Relaxed structures: amorphous Si57La37B6 oxide

A learned potential made each cell by melting and quenching, and DFT then relaxed it at 0 K.

A cell of the glass, with its volume free (B2La14O66Si21), relaxed in r2SCAN+rVV10:
103
Lattice="11.3059 0 0 0 11.3059 0 0 0 11.3059" pbc="T T T"
Si 1.651 10.069 0.067
B 8.044 0.522 0.33
O 11.25 2.574 0.293
O 4.832 3.556 0.545
La 2.504 6.852 0.486
La 2.839 2.175 0.566
La 6.399 7.617 0.737
O 9.148 11.14 0.725
O 0.959 0.125 0.766
O 5.112 10.16 0.823
O 2.05 4.357 0.86
Si 8.471 4.516 0.869
O 9.334 5.83 0.877
Si 5.483 0.414 1.092
O 6.957 4.935 1.309
O 4.678 6.13 1.309
O 2.294 9.228 1.267
O 7.05 0.657 1.364
O 11.297 7.87 1.414
Si 5.353 4.697 1.537
Si 10.616 2.79 1.757
O 9.067 3.275 1.777
O 7.332 9.159 2.297
Si 0.468 0.135 2.391
O 4.653 0.904 2.446
Si 1.647 4.473 2.428
O 10.674 1.342 2.594
O 0.196 3.797 2.674
O 10.897 10.122 2.81
Si 11.182 8.443 2.883
O 1.86 5.946 2.962
O 5.208 4.309 3.111
O 1.824 0.329 3.175
O 2.695 3.508 3.302
La 8.444 10.996 3.393
O 5.042 8.453 3.496
La 3.05 9.595 3.556
O 9.84 7.899 3.662
Si 6.628 8.619 3.705
O 7.311 7.098 3.862
O 1.138 8.3 3.893
Si 5.143 1.155 4.003
O 6.715 1.238 4.124
Si 4.05 3.886 4.127
O 9.315 5.31 4.147
Si 8.826 6.829 4.33
O 4.589 2.493 4.763
O 7.184 9.667 4.774
O 4.381 0.01 4.859
B 9.878 4.427 5.064
La 1.406 6.246 5.33
O 3.85 4.918 5.382
O 9.172 3.325 5.464
O 11.125 4.582 5.598
O 8.705 0.729 5.945
O 8.956 7.084 5.971
O 6.462 5.086 6.076
O 9.659 9.626 6.093
O 2.574 10.039 6.076
La 7.015 2.687 6.16
Si 3.83 10.986 6.385
O 0.212 7.853 6.575
La 10.82 2.067 6.651
Si 4.972 4.982 6.678
Si 9.955 8.154 6.741
Si 8.896 10.79 6.967
O 5.061 10.231 7.087
O 3.45 0.982 7.275
O 1.553 2.897 7.343
O 2.142 5.86 7.506
O 4.946 3.655 7.591
O 4.725 6.358 7.564
O 7.598 10.19 7.761
O 10.036 0.007 7.995
O 6.268 1.13 8.004
La 1.257 9.509 8.029
La 7.563 6.534 8.063
Si 6.149 10.831 8.136
Si 2.323 1.74 8.195
O 7.712 3.854 8.259
O 9.509 8.103 8.277
Si 3.295 6.599 8.42
O 1.169 0.638 8.536
O 2.955 8.166 8.521
O 10.17 2.851 8.834
O 9.702 5.42 9.029
Si 9.032 3.969 9.203
La 1.114 4.579 9.273
O 2.853 2.45 9.575
O 5.597 10.271 9.568
La 5.865 2.771 9.67
O 3.299 5.714 9.776
La 10.395 0.728 10.191
O 7.515 7.178 10.154
O 0.751 6.489 10.303
O 7.899 1.107 10.435
O 0.489 9.597 10.358
O 2.978 10.488 10.442
Si 4.468 9.763 10.624
O 8.308 3.824 10.682
La 10.073 7.436 10.693
O 4.435 8.181 10.806
O 4.851 1.15 11.136

A cell of the glass, with its volume free (B2La14O66Si21), relaxed in r2SCAN+rVV10:
103
Lattice="11.3478 0 0 0 11.3478 0 0 0 11.3478" pbc="T T T"
La 4.532 7.251 0.001
O 8.961 1.666 0.187
O 10.321 8.116 0.201
O 1.423 4.022 0.37
O 7.842 4.568 0.629
Si 7.609 0.969 0.716
O 3.931 3.4 0.818
B 9.176 4.364 0.944
O 5.551 5.637 1.076
Si 2.771 10.336 1.108
O 6.375 1.927 1.168
O 2.794 6.024 1.186
Si 2.709 4.388 1.281
O 3.613 8.947 1.346
O 3.827 0.192 1.474
O 7.902 11.077 1.676
Si 6.927 5.31 1.797
O 1.377 9.99 1.825
La 10.295 10.103 1.859
O 0.295 1.336 1.955
O 7.711 6.704 2.142
O 9.486 4.271 2.254
O 0.279 5.754 2.362
La 5.783 10.234 2.389
O 2.581 3.903 2.844
La 1.685 7.681 2.904
La 5.165 2.829 3.117
O 6.835 4.401 3.131
Si 10.688 4.779 3.244
O 5.641 8.063 3.26
O 11.015 8.599 3.348
Si 7.221 7.668 3.357
O 8.135 8.993 3.371
Si 0.105 1.701 3.492
O 11.193 3.285 3.793
O 10.268 0.587 3.927
O 5.678 0.566 4.038
O 4.338 5.097 4.32
Si 2.899 4.401 4.382
O 10.055 5.522 4.543
O 1.252 1.3 4.585
O 7.357 6.885 4.794
O 2.85 7.997 4.907
O 3.22 2.883 5.029
O 1.721 5.222 5.036
O 8.064 0.694 5.199
La 9.664 8.041 5.161
O 6.37 2.664 5.336
Si 9.592 0.294 5.388
Si 6.49 1.057 5.373
La 5.001 7.041 5.539
La 7.739 4.613 5.582
Si 2.154 1.908 5.763
O 0.488 7.566 6.144
O 9.738 10.206 6.096
Si 2.005 8.024 6.284
O 10.441 1.204 6.479
O 2.798 0.674 6.575
O 9.632 3.642 6.607
O 5.356 9.037 6.6
O 5.945 0.321 6.714
La 0.044 5.226 6.657
O 2.156 9.49 6.927
O 1.45 2.838 6.957
O 5.852 5.147 7.029
O 9.165 6.532 6.977
O 2.82 6.945 7.28
Si 9.779 2.333 7.503
Si 5.552 10.316 7.511
O 3.813 3.578 7.616
Si 2.681 10.814 7.638
O 8.431 1.618 8.057
Si 5.074 4.424 8.234
Si 2.364 3.29 8.275
O 4.141 10.687 8.343
La 10.149 10.941 8.477
O 1.834 4.848 8.615
Si 9.086 6.169 8.562
O 8.089 4.918 8.653
Si 2.799 6.207 8.737
O 6.657 10.025 8.682
O 1.483 11.089 8.728
O 10.689 2.405 8.844
O 10.636 5.852 8.985
O 10.528 8.853 8.97
O 4.326 5.699 9.075
O 5.649 3.395 9.354
O 2.4 2.331 9.549
O 8.515 7.302 9.626
La 7.914 3.126 9.859
O 2.331 7.105 9.958
B 1.361 10.938 10.116
Si 9.542 8.444 10.174
Si 6.976 10.102 10.267
O 8.608 9.827 10.392
O 0.129 11.155 10.625
O 6.814 0.363 10.659
La 4.384 1.682 10.82
O 2.511 10.717 10.836
La 0.361 6.076 11.098
La 0.053 2.248 11.155
O 10.03 4.261 11.247
O 6.083 9.214 11.246

A cell of the glass, with its volume free (B2La14O66Si21), relaxed in r2SCAN+rVV10:
103
Lattice="11.3277 0 0 0 11.3277 0 0 0 11.3277" pbc="T T T"
O 9.888 7.818 0.034
Si 6.812 8.539 0.003
O 6.378 4.488 0.073
La 8.481 3.856 0.199
O 2.732 1.443 0.251
O 5.225 8.875 0.307
Si 5.817 5.949 0.392
Si 4.516 10.319 0.614
Si 5.895 1.617 0.688
Si 3.306 2.866 0.739
O 10.573 1.862 0.945
O 9.942 5.599 0.947
O 10.634 10.109 1.114
O 5.609 0.041 1.171
O 0.883 7.876 1.269
Si 10.683 8.487 1.323
O 7.622 8.992 1.303
O 7.313 1.887 1.44
O 4.782 2.573 1.402
La 1.079 0.407 1.637
O 2.397 3.784 1.639
La 8.611 11.108 1.577
O 3.366 9.971 1.747
La 0.846 5.377 1.891
O 5.84 6.471 1.909
O 8.166 4.235 2.665
O 10.051 8.134 2.776
O 10.771 4.203 3.352
La 7.226 7.7 3.373
Si 3.573 9.494 3.391
O 1.578 1.387 3.629
O 9.446 0.715 3.748
O 2.631 8.268 3.684
O 5.142 9.256 3.723
O 0.898 10.456 3.685
Si 9.284 4.652 3.778
La 7.166 2.484 3.903
O 7.716 10.114 3.899
O 1.405 5.986 4.059
B 1.775 0.112 4.295
O 3.202 10.872 4.255
La 0.476 8.306 4.425
O 8.912 6.074 4.48
Si 8.683 11.049 4.799
O 5.154 1.681 5.042
O 8.974 3.587 5.043
La 11.267 2.41 5.12
Si 1.904 5.407 5.453
La 5.484 10.726 5.597
O 1.412 0.372 5.749
O 7.738 0.708 5.685
O 3.515 5.21 5.748
O 6.683 7.168 5.81
O 9.578 10.075 5.799
O 6.49 3.602 6.011
O 1.191 4.085 5.96
Si 5.41 2.473 6.431
O 1.694 6.732 6.489
O 4.194 7.889 6.509
O 2.021 9.283 6.462
La 8.101 5.186 6.66
O 10.903 8.123 6.94
Si 2.195 10.855 6.869
Si 5.571 7.155 6.954
Si 2.671 7.925 7.082
O 4.12 3.155 7.218
Si 3.996 4.765 7.225
Si 9.826 9.26 7.2
O 3.727 11.208 7.163
O 10.219 2.05 7.399
O 5.384 5.597 7.459
O 5.831 1.467 7.612
O 6.804 10.303 7.618
O 10.41 4.761 7.667
O 8.578 8.439 7.866
La 7.989 1.036 8.233
Si 9.99 3.346 8.344
O 6.065 7.86 8.329
O 10.241 10.418 8.306
O 1.496 11.145 8.31
O 3.088 5.116 8.528
Si 7.173 9.019 8.475
O 8.366 3.453 8.59
La 0.157 6.568 8.697
O 2.587 7.806 8.66
La 3.897 1.196 9.232
Si 0.286 10.531 9.225
O 10.656 3.006 9.852
O 0.656 9.137 9.892
O 9.617 5.913 9.969
O 7.321 9.426 10.048
Si 3.175 5.155 10.174
O 0.156 0.432 10.285
O 5.857 1.579 10.415
O 8.903 1.086 10.463
O 3.49 3.604 10.558
O 1.766 5.829 10.628
O 3.718 10.542 10.558
Si 10.42 1.589 10.692
O 4.306 6.111 10.915
O 6.842 6.984 10.915
La 2.58 8.25 10.946
B 9.78 6.453 11.205

A cell of the glass, with its volume free (B2La14O66Si21), relaxed in r2SCAN+rVV10:
103
Lattice="11.4013 0 0 0 11.4013 0 0 0 11.4013" pbc="T T T"
Si 2.892 9.966 0.022
O 3.002 0.129 0.344
La 9.251 6.977 0.601
O 7.117 1.76 0.675
Si 6.779 9.534 0.794
O 0.153 6.378 1.004
O 7.327 5.512 1.085
O 5.67 8.372 1.163
O 11.186 9.304 1.26
O 3.125 9.098 1.399
O 8.212 9.113 1.405
O 6.048 10.91 1.351
La 1.478 1.533 1.477
O 0.207 3.586 1.709
O 10.674 0.927 1.906
La 9.304 2.718 1.942
O 5.279 4.215 1.934
Si 6.621 0.914 1.983
Si 11.357 5.143 2.047
Si 4.432 8.457 2.22
O 9.737 5.259 2.337
O 2.943 3.07 2.45
Si 6.625 5.017 2.452
O 5.306 1.64 2.641
La 1.274 7.868 2.656
Si 4.5 3.041 2.778
La 9.794 10.51 2.828
O 7.931 0.696 2.887
O 3.715 7.204 2.932
O 7.546 3.893 3.199
O 0.825 5.533 3.361
O 4.939 9.426 3.438
O 6.49 6.171 3.569
O 10.087 7.985 3.571
O 1.071 10.156 3.553
O 1.466 1.366 4.007
O 4.498 3.503 4.359
O 10.086 3.395 4.469
La 8.673 5.531 4.526
Si 1.728 11.261 4.535
La 1.564 3.659 4.55
O 3.332 11.089 4.733
Si 4.5 9.994 4.902
Si 10.504 8.268 5.091
La 4.694 6.575 5.18
O 10.175 0.887 5.316
O 0.556 7.589 5.289
O 10.324 9.842 5.419
O 5.815 10.766 5.499
Si 9.669 2.39 5.646
O 2.466 5.777 5.579
Si 4.798 3.268 5.942
O 4.07 8.763 5.86
O 8.098 2.401 6.014
O 6.94 7.084 6.132
O 9.428 7.611 6.107
O 1.078 11.096 6.052
Si 10.877 11.141 6.257
O 5.621 1.983 6.443
O 3.253 2.99 6.445
O 5.59 4.583 6.364
Si 1.26 6.507 6.373
O 0.184 5.232 6.581
Si 8.016 8.028 6.842
O 7.734 9.639 6.789
O 8.965 5.054 6.905
O 10.414 2.893 7.028
Si 6.415 10.635 6.988
Si 7.053 2.084 7.218
Si 10.381 4.512 7.406
B 2.709 2.292 7.537
O 1.407 2.094 7.583
O 7.246 0.509 7.69
O 1.522 7.354 7.666
O 10.414 11.263 7.779
O 4.493 6.476 7.929
La 6.893 5.584 8.13
O 5.344 10.266 8.105
O 8.135 7.748 8.419
La 3.341 8.558 8.364
O 7.087 3.038 8.508
O 3.563 1.941 8.599
O 10.606 4.383 9.018
La 8.885 9.942 9.208
La 11.281 1.755 9.288
O 3.153 4.433 9.356
Si 4.013 5.845 9.407
Si 3.218 2.916 9.942
B 9.578 4.273 10.009
O 5.468 5.391 10.011
O 8.654 5.263 10.124
O 3.276 7.051 10.116
La 5.199 0.265 10.177
O 10.307 8.539 10.346
O 4.053 9.738 10.34
O 1.769 2.45 10.522
O 6.995 9.937 10.624
O 10.745 11.073 10.551
O 9.565 3.124 10.745
O 1.496 9.511 10.693
O 4.519 2.559 10.837
La 6.671 3.747 10.982
Si 11.296 9.622 11.08

A cell of the glass, with its volume free (B2La12O63Si21), relaxed in r2SCAN+rVV10:
98
Lattice="11.0922 0 0 0 11.0922 0 0 0 11.0922" pbc="T T T"
O 11.023 7.055 0.088
Si 5.535 1.907 0.183
O 8.4 7.271 0.324
Si 2.672 0.74 0.405
Si 8.337 0.743 0.424
O 6.721 0.766 0.382
O 9.482 4.815 0.572
Si 9.733 6.394 0.816
La 1.899 8.268 0.934
La 3.108 4.276 1.082
O 2.917 10.424 1.129
O 5.715 7.48 1.221
La 10.694 2.919 1.334
O 1.98 1.76 1.471
Si 9.832 10.225 1.463
O 0.3 10.049 1.557
O 5.104 2.58 1.664
O 9.197 0.649 1.881
O 3.204 6.446 2.169
B 6.374 8.185 2.186
O 0.913 4.415 2.445
O 9.812 6.766 2.392
O 6.136 9.532 2.353
O 9.021 9.29 2.474
O 7.097 3.655 2.991
O 7.261 7.508 2.998
O 6.673 1.059 3.086
Si 5.956 2.512 3.053
Si 8.849 7.81 3.151
O 2.523 8.622 3.302
O 9.526 2.597 3.507
Si 6.104 10.652 3.543
La 2.292 10.874 3.514
Si 3.026 7.117 3.637
O 2.992 4.013 3.785
Si 1.447 4.701 3.923
Si 8.382 3.636 4.015
O 4.583 10.917 4.003
O 1.644 6.316 4.17
O 4.918 2.775 4.257
O 9.03 4.988 4.485
B 3.632 3.09 4.582
O 9.408 8.007 4.629
O 7.012 10.343 4.836
La 9.156 0.472 4.894
O 4.011 6.925 4.904
O 0.291 10.539 5.107
O 0.872 4.236 5.323
O 7.777 2.865 5.404
O 2.98 2.405 5.583
O 2.752 10.344 5.837
Si 9.137 7.304 6.058
O 7.705 6.637 6.171
Si 1.243 10.047 6.334
O 10.201 1.705 6.411
La 9.973 4.073 6.462
La 5.036 10.801 6.466
La 2.019 6.341 6.592
O 10.405 6.459 6.625
O 5.841 1.749 6.806
La 5.611 6.438 6.777
Si 6.942 2.881 6.89
O 1.031 8.551 6.887
O 3.55 4.43 7.092
O 9.122 8.62 7.08
Si 2.877 2.973 7.155
O 6.336 8.946 7.306
O 6.532 4.373 7.356
O 8.224 10.922 7.609
O 1.082 11.027 7.734
Si 7.816 9.378 7.763
O 3.294 1.551 7.943
O 1.422 3.166 7.928
O 3.679 7.596 7.89
O 8.163 2.605 7.956
La 9.957 1.143 8.506
Si 2.418 0.351 8.611
O 3.507 10.205 8.622
O 0.978 5.649 8.651
La 10.806 7.663 8.799
O 10.325 3.64 8.999
O 8.738 6.329 9.051
Si 3.281 8.611 9.06
Si 0.786 4.118 9.157
O 7.996 8.85 9.329
O 1.776 8.537 9.649
La 7.929 4.127 9.712
O 6.3 6.8 9.832
Si 7.835 7.354 9.901
O 1.78 0.648 10.086
O 6.005 3.104 10.376
O 4.2 8.354 10.405
O 1.342 3.81 10.642
O 8.964 2.008 10.757
O 4.1 1.285 10.869
O 4.152 5.749 10.857
Si 5.057 7.048 10.904
O 9.122 10.432 11.039
